Relaxed crystal structures

Zr4Rh4Si7 (I4/mmm), relaxed in r2SCAN:
{"group": "I4/mmm", "cell": {"a": 13.178, "c": 5.337}, "sites": [["Zr", "8h", 0.3646, 0.3646, 0], ["Zr", "8i", 0.1942, 0, 0], ["Rh", "16k", 0.1475, 0.6475, 0.25], ["Si", "4e", 0, 0, 0.2481], ["Si", "8h", 0.2067, 0.2067, 0], ["Si", "8i", 0.4109, 0, 0], ["Si", "8j", 0.2072, 0.5, 0]]}

Sc4Pt4Si7 (I4/mmm), relaxed in r2SCAN:
{"group": "I4/mmm", "cell": {"a": 13.411, "c": 5.359}, "sites": [["Sc", "8h", 0.3647, 0.3647, 0], ["Sc", "8i", 0.1909, 0, 0], ["Pt", "16k", 0.1467, 0.6467, 0.25], ["Si", "4e", 0, 0, 0.251], ["Si", "8h", 0.2015, 0.2015, 0], ["Si", "8i", 0.413, 0, 0], ["Si", "8j", 0.2181, 0.5, 0]]}

Zr4Ir4Si7 (I4/mmm), relaxed in r2SCAN:
{"group": "I4/mmm", "cell": {"a": 13.201, "c": 5.379}, "sites": [["Zr", "8h", 0.3649, 0.3649, 0], ["Zr", "8i", 0.194, 0, 0], ["Ir", "16k", 0.1478, 0.6478, 0.25], ["Si", "4e", 0, 0, 0.2486], ["Si", "8h", 0.2059, 0.2059, 0], ["Si", "8i", 0.4111, 0, 0], ["Si", "8j", 0.2089, 0.5, 0]]}

Y4Rh4Si7 (Imm2), relaxed in r2SCAN:
{"group": "Imm2", "cell": {"a": 4.048, "b": 8.01, "c": 16.685}, "sites": [["Y", "4d", 0, 0.2583, 0.646], ["Y", "2b", 0, 0.5, 0.8492], ["Y", "2a", 0, 0, 0.8516], ["Rh", "2b", 0, 0.5, 0.496], ["Rh", "2a", 0, 0, 0.5017], ["Rh", "4d", 0, 0.2512, -0.0016], ["Si", "2a", 0, 0, 0.0728], ["Si", "2b", 0, 0.5, 0.0777], ["Si", "2a", 0, 0, 0.2158], ["Si", "4d", 0, 0.2661, 0.2782], ["Si", "4d", 0, 0.2463, 0.4221]]}

Y4Rh4Si7 (Cm), relaxed in r2SCAN:
{"group": "Cm", "cell": {"a": 8.093, "b": 7.993, "c": 8.599, "beta": 103.61}, "sites": [["Y", "4b", 0.324, 0.2503, 0.295], ["Y", "2a", 0.4197, 0, 0.6989], ["Y", "2a", 0.9304, 0, 0.6988], ["Rh", "2a", 0.2503, 0, -0.0033], ["Rh", "2a", 0.7484, 0, -0.0035], ["Rh", "4b", -0.0006, 0.2495, -0.0038], ["Si", "2a", 0.0369, 0, 0.1465], ["Si", "2a", 0.5378, 0, 0.1505], ["Si", "2a", 0.1082, 0, 0.4332], ["Si", "4b", 0.1394, 0.2704, 0.5554], ["Si", "4b", 0.211, 0.2503, 0.8431]]}

Y4Rh4Si7 (Cmcm), relaxed in r2SCAN:
{"group": "Cmcm", "cell": {"a": 4.036, "b": 65.113, "c": 4.042}, "sites": [["Y", "4c", 0, 0.4736, 0.25], ["Y", "4c", 0, 0.1038, 0.25], ["Y", "4c", 0, 0.8424, 0.25], ["Y", "4c", 0, 0.2112, 0.25], ["Rh", "4c", 0, 0.5653, 0.25], ["Rh", "4c", 0, 0.9352, 0.25], ["Rh", "4c", 0, 0.6756, 0.25], ["Rh", "4c", 0, 0.7495, 0.25], ["Si", "4c", 0, 0.0093, 0.25], ["Si", "4c", 0, 0.0459, 0.25], ["Si", "4c", 0, 0.4156, 0.25], ["Si", "4c", 0, 0.3792, 0.25], ["Si", "4c", 0, 0.6401, 0.25], ["Si", "4c", 0, 0.3062, 0.25], ["Si", "4c", 0, 0.2695, 0.25]]}

Sc4Mn4Si7 (I4/mmm), relaxed in r2SCAN:
{"group": "I4/mmm", "cell": {"a": 13.184, "c": 5.158}, "sites": [["Sc", "8h", 0.3613, 0.3613, 0], ["Sc", "8i", 0.1963, 0, 0], ["Mn", "16k", 0.1484, 0.6484, 0.25], ["Si", "4e", 0, 0, 0.25], ["Si", "8h", 0.2068, 0.2068, 0], ["Si", "8i", 0.4105, 0, 0], ["Si", "8j", 0.2051, 0.5, 0]]}

Y4Rh4Si7 (Pmma), relaxed in r2SCAN:
{"group": "Pmma", "cell": {"a": 8.011, "b": 4.037, "c": 16.722}, "sites": [["Y", "2b", 0, 0.5, 0], ["Y", "2f", 0.25, 0.5, 0.1989], ["Y", "2f", 0.25, 0.5, 0.7961], ["Y", "2c", 0, 0, 0.5], ["Rh", "2e", 0.25, 0, 0.3515], ["Rh", "2e", 0.25, 0, 0.6501], ["Rh", "4j", 0.0005, 0.5, 0.3504], ["Si", "2e", 0.25, 0, 0.0599], ["Si", "4i", 0.9892, 0, 0.1309], ["Si", "4i", 0.0023, 0, 0.2744], ["Si", "2f", 0.25, 0.5, 0.4274], ["Si", "2f", 0.25, 0.5, 0.5736]]}

Y4Rh4Si7 (Cmme), relaxed in r2SCAN:
{"group": "Cmme", "cell": {"a": 8.027, "b": 8.068, "c": 16.71}, "sites": [["Y", "4a", 0.25, 0, 0], ["Y", "8m", 0, 0.0052, 0.2004], ["Y", "4f", 0.25, 0.25, 0.5], ["Rh", "4g", 0, 0.25, 0.351], ["Rh", "4g", 0, 0.25, 0.6496], ["Rh", "8l", 0.25, 0, 0.3508], ["Si", "4g", 0, 0.25, 0.0612], ["Si", "8n", 0.2601, 0.25, 0.1314], ["Si", "8n", 0.2499, 0.25, 0.2745], ["Si", "8m", 0, -0.0004, 0.4267]]}
